Relaxed surfaces of Ti2WPd (Fm-3m)

Miller indices refer to the conventional cell with roughly a = 6.3 Å. A slab's termination, or an adsorbate's site, needn't be the most stable one. Unless it was free, the lattice is the bulk crystal's, which may come from another functional.

A (310) slab (11 Pd, 22 Ti and 11 W atoms), relaxed in r2SCAN:
44
Lattice="6.2794 0 0 0 9.9286 0 0 0 24.6686" pbc="T T F"
Pd 3.14 4.063 7.501
Ti 1.599 8.831 7.505
Ti 4.68 8.831 7.505
W 0 4.046 7.621
Ti 1.504 2.097 8.323
Ti 4.775 2.097 8.323
Pd 0 6.999 8.342
W 3.14 7.076 8.329
W 0 0.024 9.278
Pd 3.14 0.067 9.286
Ti 1.533 4.999 9.376
Ti 4.747 4.999 9.376
W 3.14 2.982 10.313
Ti 1.586 7.952 10.344
Ti 4.693 7.952 10.344
Pd 0 2.98 10.367
Ti 1.573 1 11.333
Ti 4.706 1 11.333
W 0 5.966 11.374
Pd 3.14 5.951 11.371
Ti 1.589 3.971 12.334
Ti 4.691 3.971 12.334
Pd 0 8.936 12.334
W 3.14 8.936 12.334
W 0 1.976 13.295
Pd 3.14 1.992 13.298
Ti 1.573 6.943 13.336
Ti 4.706 6.943 13.336
Pd 0 4.962 14.302
Ti 1.586 9.919 14.325
Ti 4.693 9.919 14.325
W 3.14 4.961 14.355
Ti 1.533 2.944 15.293
Ti 4.747 2.944 15.293
W 0 7.918 15.391
Pd 3.14 7.875 15.383
Pd 0 0.944 16.326
W 3.14 0.867 16.339
Ti 1.504 5.845 16.345
Ti 4.775 5.845 16.345
W 0 3.896 17.047
Pd 3.14 3.88 17.168
Ti 1.599 9.04 17.163
Ti 4.68 9.04 17.163

A (311) slab (14 Pd, 28 Ti and 14 W atoms), relaxed in r2SCAN:
56
Lattice="7.6907 0 0 2.5636 8.5023 0 0 0 27.9932" pbc="T T F"
W 7.622 0.022 7.663
Ti 5.24 0.749 7.848
Ti 6.326 5.033 7.996
Pd 2.624 1.483 8.426
Pd 3.889 5.845 8.427
Ti 7.669 2.25 8.789
Ti 8.965 6.639 8.795
W 6.465 7.302 9.228
W 5.168 3.099 9.252
Ti 2.59 3.865 9.678
Ti 3.821 8.126 9.742
Pd 7.703 4.628 10.167
Pd 6.39 0.394 10.256
Ti 3.863 1.155 10.671
Ti 5.147 5.405 10.692
W 1.285 1.954 11.147
W 2.548 6.166 11.149
Ti 6.423 2.723 11.637
Ti 7.686 6.932 11.631
Pd 3.838 3.479 12.079
Pd 5.124 7.732 12.1
Ti 0.001 0 12.591
Ti 1.292 4.249 12.575
W 5.124 0.775 13.056
W 6.413 5.02 13.059
Ti 2.566 1.552 13.519
Ti 3.841 5.791 13.522
Pd 7.691 2.319 13.997
Pd 8.972 6.57 13.997
Ti 5.125 3.086 14.474
Ti 6.413 7.349 14.471
W 2.566 3.863 14.937
W 3.841 8.12 14.934
Ti 6.399 0.389 15.418
Ti 7.69 4.638 15.402
Pd 3.853 1.159 15.914
Pd 5.13 5.408 15.893
Ti 1.268 1.914 16.357
Ti 2.568 6.208 16.362
W 6.406 2.684 16.846
W 7.707 6.974 16.845
Ti 3.828 3.483 17.322
Ti 5.107 7.735 17.301
Pd 1.301 4.244 17.737
Pd 7.678 0.01 17.826
Ti 5.1 0.773 18.315
Ti 6.434 5.014 18.251
W 2.523 1.538 18.741
W 3.789 5.838 18.765
Ti 7.713 2.388 19.204
Ti 8.98 6.501 19.198
Pd 5.067 3.155 19.567
Pd 6.365 7.295 19.567
Ti 3.928 8.107 19.997
Ti 2.451 3.889 20.146
W 7.759 4.616 20.33

A (531) slab (20 Pd, 40 Ti and 20 W atoms), relaxed in r2SCAN:
80
Lattice="7.6907 0 0 2.5636 15.1662 0 0 0 25.3541" pbc="T T F"
W 0.027 0.102 7.657
Ti 2.498 0.816 7.746
Ti 3.926 8.509 7.784
Pd 5.119 1.699 8.027
Pd 6.428 9.373 8.042
Ti 7.737 2.549 8.229
Ti 9.004 10.231 8.232
W 3.762 10.918 8.438
W 2.562 3.397 8.517
Ti 5.05 4.289 8.721
Ti 6.343 11.916 8.721
Pd 7.642 5.155 9.027
Pd 8.926 12.762 8.955
Ti 2.553 5.982 9.246
Ti 3.807 13.664 9.23
W 5.066 6.908 9.465
W 6.365 14.475 9.477
Ti 7.664 7.757 9.696
Ti 6.432 0.223 9.789
Pd 2.521 8.618 9.978
Pd 1.281 1.068 10.101
Ti 3.814 1.911 10.305
Ti 5.082 9.494 10.286
W 7.697 10.392 10.504
W 6.399 2.821 10.566
Ti 1.295 3.681 10.819
Ti 2.571 11.259 10.783
Pd 3.855 4.539 11.087
Pd 5.135 12.126 11.066
Ti 6.408 5.407 11.331
Ti 7.69 13.023 11.317
W 1.287 6.289 11.586
W 2.574 13.873 11.638
Ti 3.85 7.133 11.875
Ti 5.151 14.711 11.891
Pd 6.432 8 12.111
Pd 5.147 0.433 12.186
Ti 8.974 8.887 12.393
Ti 7.693 1.309 12.462
W 3.835 9.74 12.647
W 2.574 2.176 12.707
Ti 6.407 10.608 12.892
Ti 5.126 3.03 12.961
Pd 7.667 3.916 13.243
Pd 8.952 11.483 13.168
Ti 2.559 4.784 13.479
Ti 3.822 12.371 13.463
W 6.399 13.21 13.716
W 5.122 5.627 13.768
Ti 7.691 6.509 14.023
Ti 8.973 14.059 14.037
Pd 2.554 7.377 14.267
Pd 3.838 14.956 14.289
Ti 5.114 8.236 14.535
Ti 3.838 0.657 14.571
W 7.701 9.095 14.788
W 6.402 1.525 14.851
Ti 2.595 10.005 15.049
Ti 1.327 2.422 15.068
Pd 5.128 10.848 15.253
Pd 3.888 3.298 15.376
Ti 7.668 11.694 15.565
Ti 6.435 4.159 15.658
W 1.342 5.009 15.889
W 2.608 12.608 15.877
Ti 3.856 5.935 16.108
Ti 5.166 13.418 16.124
Pd 6.458 6.761 16.327
Pd 7.737 14.32 16.399
Ti 0.066 0 16.633
Ti 1.359 7.627 16.633
W 3.847 8.52 16.837
W 2.646 0.998 16.916
Ti 5.095 1.685 17.122
Ti 6.362 9.367 17.125
Pd 7.672 2.543 17.312
Pd 8.981 10.217 17.327
Ti 2.483 3.407 17.571
Ti 3.911 11.101 17.608
W 6.382 11.814 17.697

A (331) slab (8 Pd, 16 Ti and 8 W atoms), relaxed in r2SCAN with the first 12 atoms held:
32
Lattice="4.4402 0 0 2.2201 9.6772 0 0 0 25.9046" pbc="T T F"
W 4.44 7.131 10.971
Ti 2.22 5.603 11.332
Pd 4.44 4.075 11.692
Ti 2.22 2.547 12.052
W 4.44 1.019 12.412
Ti 4.44 9.168 12.772
Pd 2.22 7.64 13.132
Ti 4.44 6.112 13.493
W 2.22 4.584 13.853
Ti 4.44 3.056 14.213
Pd 2.22 1.528 14.573
Ti 0 0 14.933
Pd 4.44 2.989 7.515
Ti 2.22 1.499 7.856
W 4.44 0.014 8.185
Ti 4.44 8.189 8.508
Pd 2.22 6.627 8.878
Ti 4.44 5.081 9.184
W 2.22 3.577 9.512
Ti 4.44 2.032 9.923
Pd 2.22 0.512 10.276
Ti 2.22 8.66 10.594
W 4.44 8.17 15.324
Ti 2.22 6.611 15.688
Pd 4.44 5.093 15.977
Ti 2.22 3.549 16.401
W 4.44 2.049 16.704
Ti 2.22 0.566 17.093
Pd 2.22 8.694 17.389
Ti 4.44 7.117 17.75
W 2.22 5.593 18.064
Ti 4.44 4.089 18.35
